Relaxed structures from a DFT study of Pt(MeCp)Me3 adsorbed on hydroxylated bixbyite Y2O3(111), with 3.1 bridging OH per nm²

They can include metastable forms and reference structures, such as a clean host or a free molecule. Learned potentials proposed many of the starting structures, and made any amorphous part.

A slab (C9H28O78PtY48), relaxed in r2SCAN+rVV10 with the first 49 atoms held:
164
Lattice="14.9658 0 0 -7.4829 12.9608 0 0 0 32" pbc="T T F"
H -1.825 3.313 5.002
H 5.525 9.718 5.001
H -3.696 12.884 5
H 0.259 6.599 5.153
H -1.896 9.438 5.152
H 1.629 9.884 5.155
O -1.912 3.443 5.949
O 5.454 9.578 5.948
O -3.539 12.895 5.947
O 0.044 6.606 6.089
O -1.782 9.615 6.089
O 1.737 9.692 6.09
O 3.625 6.319 6.573
O -3.821 6.657 6.573
O 0.195 12.936 6.573
O 10.947 0.073 6.771
O 9.253 3.142 6.771
O 2.075 3.438 6.77
O 5.58 3.372 6.772
O 7.615 6.438 6.772
O 9.425 9.44 6.77
Y -1.958 5.545 7.085
Y 3.656 8.487 7.086
Y -1.699 11.879 7.085
Y 3.739 2.058 7.239
Y 7.326 2.067 7.162
Y 11.31 2.204 7.24
Y 9.509 5.306 7.162
Y 5.612 5.577 7.162
Y 7.397 8.688 7.24
Y 1.765 5.472 7.426
Y -0.001 8.637 7.362
Y -3.624 8.691 7.426
Y 1.857 11.748 7.427
Y 0.221 2.395 7.503
Y -5.519 11.567 7.505
Y 5.295 11.95 7.504
O 1.839 0.818 7.775
O 13.335 1.179 7.775
O 7.274 10.954 7.776
O 5.481 0.798 8.087
O 11.531 4.343 8.086
O -0.264 4.528 8.118
O 5.435 7.81 8.087
O 3.69 10.464 8.118
O -3.429 10.92 8.118
O -1.657 7.545 8.301
O 1.773 7.75 8.301
O -0.12 10.617 8.302
O 7.572 2.316 9.306
O 5.708 5.242 9.306
O 9.174 5.398 9.308
O 11.028 1.927 9.477
O 3.641 2.442 9.476
O 7.78 8.583 9.479
O 2.045 5.151 9.641
O -4.039 8.608 9.644
O 1.993 12.148 9.645
O 0.228 2.149 9.735
O -5.738 11.685 9.735
O 5.503 12.08 9.737
Y 2.1 0.947 10.113
Y 13.094 1.343 10.114
Y 7.252 10.665 10.114
Y 5.617 1.341 10.188
Y 10.992 4.188 10.187
Y 5.84 7.42 10.188
Y 0.004 4.324 10.329
Y -3.742 10.793 10.321
Y 3.731 10.799 10.33
Y 7.484 4.318 10.36
Y 9.13 1.216 10.483
Y 3.976 4.439 10.481
Y 1.879 7.284 10.53
Y 9.345 7.296 10.488
Y -2.103 7.684 10.534
Y 0.229 10.937 10.537
O -0.225 6.487 10.912
O 1.973 9.512 10.908
O -1.751 9.914 10.906
O 4.025 0.024 11.011
O 12.93 3.472 11.015
O 5.489 9.459 11.015
O 7.186 0.063 11.185
O 11.313 6.186 11.187
O 3.951 6.697 11.182
O 5.789 3.228 11.39
O 9.274 3.392 11.392
O 7.392 6.333 11.394
O 13.182 0.865 12.354
O 1.641 1.104 12.353
O 7.62 10.979 12.355
O 0.27 4.13 12.542
O -4.05 10.662 12.528
O 3.757 11.12 12.549
O 9.537 0.831 12.578
O 3.441 4.275 12.576
O 9.481 7.841 12.591
O 1.659 7.441 12.83
O -1.854 7.805 12.829
O 0.205 10.655 12.853
Y 2.165 9.618 13.147
Y -1.977 10.021 13.138
Y -1.759 3.164 13.221
Y -0.202 6.255 13.163
Y 5.623 9.853 13.219
Y -3.868 12.904 13.218
Y 7.481 12.959 13.29
Y 3.66 6.415 13.419
Y -3.742 6.573 13.415
Y 0.084 12.916 13.422
Y 9.356 3.052 13.542
Y 5.451 3.327 13.541
Y 7.644 6.573 13.545
Y 11.311 0.147 13.575
Y 1.956 3.086 13.577
Y 9.18 9.728 13.575
O 7.349 2.194 13.922
O -2.061 5.205 13.898
O 9.392 5.264 13.923
O 5.716 5.493 13.923
O 4.017 8.56 13.899
O -1.948 12.143 13.883
O 3.814 1.964 14.096
O 11.354 2.316 14.098
O 7.284 8.674 14.103
O -0.049 2.033 14.566
O 5.74 11.897 14.567
O -5.697 11.981 14.567
O 1.95 5.191 14.693
O -3.866 8.732 14.695
O 1.995 12.06 14.742
H -1.382 8.084 15.174
H 0.569 9.998 15.312
H -0.277 2.037 15.499
H 5.857 11.696 15.5
H -5.563 12.173 15.499
H 1.791 5.43 15.61
H -3.724 8.79 15.644
C -0.462 8.037 15.745
H 1.932 11.985 15.698
C 0.576 9.034 15.811
H 3.581 9.063 16.204
C -0.102 6.969 16.6
C 1.585 8.557 16.703
H -0.687 6.076 16.763
H -2.059 10.645 16.817
C 2.873 9.233 17.025
H 2.741 10.311 17.142
C 1.158 7.295 17.203
H -3.005 9.449 17.757
C -2.113 10.081 17.752
H 1.715 6.68 17.895
H 3.303 8.839 17.945
Pt -0.441 8.891 17.895
H -2.178 10.781 18.584
H 0.453 11.238 18.62
H -2.021 7.294 19.231
C 0.301 10.311 19.177
C -1.361 8.1 19.556
H 1.257 9.95 19.561
H -0.37 10.505 20.013
H -1.95 8.851 20.081
H -0.602 7.704 20.231

A slab (C9H28O78PtY48), relaxed in r2SCAN+rVV10 with the first 49 atoms held:
164
Lattice="14.9658 0 0 -7.4829 12.9608 0 0 0 32" pbc="T T F"
H -1.825 3.313 5.002
H 5.525 9.718 5.001
H -3.696 12.884 5
H 0.259 6.599 5.153
H -1.896 9.438 5.152
H 1.629 9.884 5.155
O -1.912 3.443 5.949
O 5.454 9.578 5.948
O -3.539 12.895 5.947
O 0.044 6.606 6.089
O -1.782 9.615 6.089
O 1.737 9.692 6.09
O 3.625 6.319 6.573
O -3.821 6.657 6.573
O 0.195 12.936 6.573
O 10.947 0.073 6.771
O 9.253 3.142 6.771
O 2.075 3.438 6.77
O 5.58 3.372 6.772
O 7.615 6.438 6.772
O 9.425 9.44 6.77
Y -1.958 5.545 7.085
Y 3.656 8.487 7.086
Y -1.699 11.879 7.085
Y 3.739 2.058 7.239
Y 7.326 2.067 7.162
Y 11.31 2.204 7.24
Y 9.509 5.306 7.162
Y 5.612 5.577 7.162
Y 7.397 8.688 7.24
Y 1.765 5.472 7.426
Y -0.001 8.637 7.362
Y -3.624 8.691 7.426
Y 1.857 11.748 7.427
Y 0.221 2.395 7.503
Y -5.519 11.567 7.505
Y 5.295 11.95 7.504
O 1.839 0.818 7.775
O 13.335 1.179 7.775
O 7.274 10.954 7.776
O 5.481 0.798 8.087
O 11.531 4.343 8.086
O -0.264 4.528 8.118
O 5.435 7.81 8.087
O 3.69 10.464 8.118
O -3.429 10.92 8.118
O -1.657 7.545 8.301
O 1.773 7.75 8.301
O -0.12 10.617 8.302
O 7.573 2.315 9.306
O 5.708 5.242 9.306
O 9.174 5.398 9.308
O 11.028 1.927 9.477
O 3.641 2.442 9.476
O 7.78 8.583 9.479
O 2.045 5.151 9.641
O -4.039 8.608 9.644
O 1.993 12.148 9.645
O 0.228 2.149 9.735
O -5.738 11.685 9.735
O 5.503 12.08 9.737
Y 2.101 0.947 10.113
Y 13.094 1.343 10.114
Y 7.252 10.664 10.114
Y 5.617 1.341 10.188
Y 10.993 4.188 10.187
Y 5.84 7.42 10.188
Y 0.005 4.324 10.329
Y -3.742 10.793 10.321
Y 3.731 10.799 10.33
Y 7.484 4.318 10.36
Y 9.13 1.216 10.483
Y 3.976 4.439 10.48
Y 1.879 7.284 10.53
Y 9.345 7.296 10.488
Y -2.104 7.684 10.534
Y 0.229 10.936 10.537
O -0.224 6.487 10.911
O 1.973 9.511 10.908
O -1.751 9.914 10.907
O 4.025 0.024 11.011
O 12.93 3.472 11.015
O 5.489 9.459 11.015
O 7.186 0.063 11.185
O 11.313 6.185 11.187
O 3.952 6.696 11.182
O 5.79 3.228 11.39
O 9.275 3.392 11.392
O 7.392 6.333 11.394
O 13.182 0.865 12.354
O 1.641 1.104 12.352
O 7.621 10.979 12.355
O 0.271 4.131 12.542
O -4.051 10.662 12.528
O 3.758 11.12 12.549
O 9.537 0.831 12.579
O 3.442 4.274 12.575
O 9.481 7.841 12.591
O 1.659 7.44 12.831
O -1.854 7.805 12.829
O 0.204 10.654 12.854
Y 2.166 9.618 13.148
Y -1.978 10.02 13.138
Y -1.759 3.163 13.222
Y -0.203 6.255 13.162
Y 5.623 9.852 13.219
Y -3.868 12.903 13.218
Y 7.481 12.959 13.29
Y 3.66 6.414 13.419
Y -3.742 6.573 13.415
Y 0.084 12.915 13.422
Y 9.356 3.051 13.542
Y 5.451 3.326 13.541
Y 7.644 6.572 13.545
Y 11.312 0.146 13.575
Y 1.957 3.085 13.576
Y 9.18 9.728 13.575
O 7.349 2.193 13.922
O -2.061 5.205 13.898
O 9.392 5.263 13.923
O 5.716 5.492 13.923
O 4.017 8.56 13.899
O -1.948 12.142 13.882
O 3.814 1.964 14.095
O 11.354 2.315 14.098
O 7.284 8.674 14.103
O -0.049 2.033 14.566
O 5.74 11.896 14.567
O -5.697 11.98 14.567
O 1.956 5.188 14.694
O -3.865 8.732 14.695
O 1.997 12.054 14.741
H -1.387 8.073 15.18
H 0.564 9.985 15.322
H -0.277 2.037 15.499
H 5.857 11.695 15.5
H -5.562 12.172 15.499
H 1.796 5.428 15.61
H -3.724 8.791 15.645
C -0.465 8.022 15.748
H 1.935 11.979 15.697
C 0.572 9.019 15.817
H 3.58 9.041 16.206
C -0.103 6.95 16.596
C 1.584 8.538 16.705
H -0.687 6.055 16.754
H -2.095 10.592 16.842
C 2.872 9.212 17.026
H 2.741 10.29 17.142
C 1.159 7.274 17.199
H -3.014 9.374 17.782
C -2.135 10.023 17.775
H 1.716 6.656 17.887
H 3.301 8.817 17.947
Pt -0.441 8.863 17.903
H -2.207 10.718 18.61
H 0.432 11.223 18.609
C 0.292 10.298 19.173
H -1.971 7.239 19.266
C -1.327 8.063 19.578
H 1.254 9.949 19.555
H -0.377 10.49 20.01
H -1.929 8.805 20.102
H -0.553 7.691 20.25

A slab (C9H28O78PtY48), relaxed in r2SCAN+rVV10 with the first 49 atoms held:
164
Lattice="14.9658 0 0 -7.4829 12.9608 0 0 0 32" pbc="T T F"
H -1.825 3.313 5.002
H 5.525 9.718 5.001
H -3.696 12.884 5
H 0.259 6.599 5.153
H -1.896 9.438 5.152
H 1.629 9.884 5.155
O -1.912 3.443 5.949
O 5.454 9.578 5.948
O -3.539 12.895 5.947
O 0.044 6.606 6.089
O -1.782 9.615 6.089
O 1.737 9.692 6.09
O 3.625 6.319 6.573
O -3.821 6.657 6.573
O 0.195 12.936 6.573
O 10.947 0.073 6.771
O 9.253 3.142 6.771
O 2.075 3.438 6.77
O 5.58 3.372 6.772
O 7.615 6.438 6.772
O 9.425 9.44 6.77
Y -1.958 5.545 7.085
Y 3.656 8.487 7.086
Y -1.699 11.879 7.085
Y 3.739 2.058 7.239
Y 7.326 2.067 7.162
Y 11.31 2.204 7.24
Y 9.509 5.306 7.162
Y 5.612 5.577 7.162
Y 7.397 8.688 7.24
Y 1.765 5.472 7.426
Y -0.001 8.637 7.362
Y -3.624 8.691 7.426
Y 1.857 11.748 7.427
Y 0.221 2.395 7.503
Y -5.519 11.567 7.505
Y 5.295 11.95 7.504
O 1.839 0.818 7.775
O 13.335 1.179 7.775
O 7.274 10.954 7.776
O 5.481 0.798 8.087
O 11.531 4.343 8.086
O -0.264 4.528 8.118
O 5.435 7.81 8.087
O 3.69 10.464 8.118
O -3.429 10.92 8.118
O -1.657 7.545 8.301
O 1.773 7.75 8.301
O -0.12 10.617 8.302
O 7.575 2.312 9.307
O 5.706 5.242 9.307
O 9.174 5.394 9.308
O 11.029 1.927 9.479
O 3.641 2.443 9.476
O 7.78 8.581 9.477
O 2.044 5.157 9.644
O -4.042 8.607 9.641
O 1.992 12.146 9.645
O 0.229 2.15 9.735
O -5.737 11.685 9.734
O 5.506 12.082 9.734
Y 2.101 0.946 10.11
Y 13.094 1.343 10.114
Y 7.253 10.663 10.114
Y 5.617 1.341 10.187
Y 10.993 4.189 10.189
Y 5.838 7.42 10.189
Y 0.007 4.322 10.327
Y -3.743 10.79 10.323
Y 3.736 10.799 10.323
Y 7.484 4.316 10.36
Y 9.133 1.213 10.486
Y 3.974 4.441 10.482
Y 1.879 7.292 10.539
Y 9.343 7.294 10.486
Y -2.111 7.687 10.531
Y 0.222 10.929 10.537
O -0.226 6.492 10.903
O 1.978 9.516 10.915
O -1.758 9.906 10.908
O 4.024 0.022 11.004
O 12.933 3.473 11.015
O 5.492 9.458 11.009
O 7.189 0.059 11.183
O 11.313 6.188 11.188
O 3.944 6.702 11.188
O 5.789 3.226 11.392
O 9.275 3.388 11.393
O 7.388 6.329 11.392
O 1.642 1.105 12.348
O 13.182 0.868 12.354
O 7.619 10.982 12.353
O 0.274 4.137 12.543
O -4.055 10.664 12.533
O 3.78 11.134 12.528
O 9.537 0.825 12.587
O 3.44 4.279 12.575
O 9.474 7.84 12.583
O -1.853 7.803 12.844
O 0.193 10.642 12.846
O 1.637 7.456 12.873
Y -0.225 6.26 13.134
Y -1.76 3.161 13.223
Y 2.188 9.664 13.151
Y 5.629 9.854 13.216
Y -1.992 10.01 13.158
Y -3.874 12.906 13.206
Y 7.482 12.959 13.289
Y 3.662 6.423 13.43
Y -3.751 6.581 13.426
Y 0.089 12.906 13.407
Y 9.356 3.05 13.545
Y 5.451 3.325 13.543
Y 7.642 6.571 13.544
Y 11.319 0.141 13.578
Y 1.961 3.086 13.575
Y 9.176 9.721 13.581
O 7.35 2.186 13.927
O -2.069 5.202 13.896
O 9.388 5.26 13.922
O 5.714 5.492 13.922
O 4.014 8.57 13.875
O -1.949 12.164 13.867
O 3.814 1.964 14.098
O 11.355 2.311 14.1
O 7.28 8.67 14.097
O -0.047 2.035 14.564
O 5.745 11.9 14.566
O -5.696 11.984 14.566
O 1.999 5.165 14.741
O -3.94 8.694 14.697
O 2.022 11.931 14.684
H -0.234 9.946 15.025
H -0.278 2.039 15.496
H 5.843 11.688 15.498
H -5.577 12.181 15.499
H 0.639 7.394 15.564
H -3.678 8.763 15.619
H 1.942 11.783 15.631
H 1.906 5.293 15.687
H -0.946 6.549 15.7
C -0.843 9.725 15.898
C -0.225 7.206 16.211
H -1.833 11.682 16.269
C -0.885 8.479 16.614
C -1.663 10.665 16.594
H 2.439 9.684 16.732
H 0.136 6.649 17.078
H 0.69 12.572 17.205
C -1.711 8.673 17.747
C 2.067 9.431 17.729
C -2.198 10.023 17.738
H 2.06 8.344 17.84
Pt 0.141 10.117 17.949
C 0.926 12.014 18.114
H 2.007 11.99 18.255
H -1.939 7.92 18.487
H 2.74 9.855 18.474
H -2.867 10.462 18.461
H 0.471 12.524 18.964
C 0.531 9.985 19.966
H 0.71 8.941 20.23
H 1.402 10.577 20.244
H -0.34 10.357 20.508

A slab (C9H28O78PtY48), relaxed in r2SCAN+rVV10 with the first 49 atoms held:
164
Lattice="14.9658 0 0 -7.4829 12.9608 0 0 0 32" pbc="T T F"
H -1.825 3.313 5.002
H 5.525 9.718 5.001
H -3.696 12.884 5
H 0.259 6.599 5.153
H -1.896 9.438 5.152
H 1.629 9.884 5.155
O -1.912 3.443 5.949
O 5.454 9.578 5.948
O -3.539 12.895 5.947
O 0.044 6.606 6.089
O -1.782 9.615 6.089
O 1.737 9.692 6.09
O 3.625 6.319 6.573
O -3.821 6.657 6.573
O 0.195 12.936 6.573
O 10.947 0.073 6.771
O 9.253 3.142 6.771
O 2.075 3.438 6.77
O 5.58 3.372 6.772
O 7.615 6.438 6.772
O 9.425 9.44 6.77
Y -1.958 5.545 7.085
Y 3.656 8.487 7.086
Y -1.699 11.879 7.085
Y 3.739 2.058 7.239
Y 7.326 2.067 7.162
Y 11.31 2.204 7.24
Y 9.509 5.306 7.162
Y 5.612 5.577 7.162
Y 7.397 8.688 7.24
Y 1.765 5.472 7.426
Y -0.001 8.637 7.362
Y -3.624 8.691 7.426
Y 1.857 11.748 7.427
Y 0.221 2.395 7.503
Y -5.519 11.567 7.505
Y 5.295 11.95 7.504
O 1.839 0.818 7.775
O 13.335 1.179 7.775
O 7.274 10.954 7.776
O 5.481 0.798 8.087
O 11.531 4.343 8.086
O -0.264 4.528 8.118
O 5.435 7.81 8.087
O 3.69 10.464 8.118
O -3.429 10.92 8.118
O -1.657 7.545 8.301
O 1.773 7.75 8.301
O -0.12 10.617 8.302
O 7.566 2.323 9.3
O 5.704 5.246 9.303
O 9.172 5.399 9.303
O 11.033 1.931 9.472
O 3.638 2.435 9.474
O 7.773 8.586 9.479
O 2.039 5.15 9.639
O -4.038 8.612 9.645
O 2 12.149 9.641
O 0.231 2.148 9.738
O -5.733 11.678 9.739
O 5.5 12.08 9.741
Y 2.102 0.94 10.115
Y 13.095 1.345 10.115
Y 7.249 10.664 10.117
Y 5.618 1.34 10.186
Y 10.995 4.194 10.186
Y 5.831 7.424 10.189
Y 0.002 4.322 10.331
Y -3.736 10.788 10.332
Y 3.731 10.803 10.341
Y 7.481 4.321 10.356
Y 9.133 1.226 10.463
Y 3.975 4.434 10.467
Y 1.871 7.275 10.525
Y 9.339 7.297 10.477
Y -2.112 7.687 10.535
Y 0.245 10.949 10.531
O -0.238 6.489 10.916
O 1.977 9.496 10.905
O -1.728 9.916 10.908
O 4.029 0.013 11.018
O 12.933 3.475 11.013
O 5.48 9.464 11.022
O 7.192 0.073 11.171
O 11.309 6.19 11.183
O 3.941 6.691 11.177
O 5.787 3.229 11.381
O 9.274 3.402 11.381
O 7.381 6.334 11.388
O 1.645 1.088 12.35
O 13.188 0.872 12.353
O 7.615 10.977 12.354
O 9.553 0.849 12.541
O 0.272 4.142 12.548
O 3.441 4.259 12.555
O 9.463 7.84 12.569
O -4.013 10.633 12.557
O 3.724 11.116 12.582
O 1.643 7.417 12.846
O -1.876 7.818 12.847
O 0.255 10.694 12.845
Y 2.16 9.575 13.141
Y -1.906 10.029 13.131
Y -1.754 3.165 13.219
Y -0.237 6.263 13.161
Y 5.612 9.854 13.229
Y -3.854 12.885 13.226
Y 7.48 12.954 13.291
Y 3.661 6.388 13.408
Y -3.768 6.573 13.423
Y 0.105 12.957 13.416
Y 9.36 3.062 13.531
Y 5.447 3.324 13.531
Y 7.633 6.575 13.539
Y 11.303 0.173 13.581
Y 1.961 3.066 13.561
Y 9.174 9.713 13.575
O 7.35 2.215 13.903
O -2.076 5.207 13.891
O 9.378 5.266 13.916
O 5.707 5.489 13.919
O 4.018 8.535 13.884
O -1.92 12.146 13.893
O 3.821 1.951 14.088
O 11.358 2.337 14.087
O 7.272 8.672 14.101
O -0.043 2.03 14.563
O 5.737 11.902 14.567
O -5.694 11.973 14.564
O 2.013 5.126 14.719
O -4.044 8.606 14.787
O 1.968 12.374 14.85
H -0.266 2.04 15.497
H -0.684 10.558 15.539
H 5.848 11.709 15.502
H -5.57 12.164 15.498
H 1.926 5.274 15.661
H -1.855 8.117 15.675
H -4.01 8.62 15.748
C -0.202 9.616 15.78
H 1.876 12.438 15.804
C -0.817 8.342 15.879
H 3.462 7.631 16.08
C 1.185 9.465 16.128
H 1.921 10.256 16.145
C 0.186 7.399 16.297
H 0.02 6.345 16.468
C 1.419 8.096 16.454
C 2.733 7.546 16.893
H 2.656 6.509 17.218
H 3.135 8.123 17.729
Pt -0.161 8.982 18.003
H -1.331 11.305 18.245
H -1.922 7.233 18.797
H -2.664 8.855 18.771
C -0.597 10.794 18.87
H 0.316 11.389 18.925
C -1.78 8.283 19.056
H 1.909 9.127 19.577
C 0.942 8.632 19.698
H 1.091 7.556 19.804
H -1.003 10.669 19.872
H -1.631 8.371 20.131
H 0.461 9.016 20.596
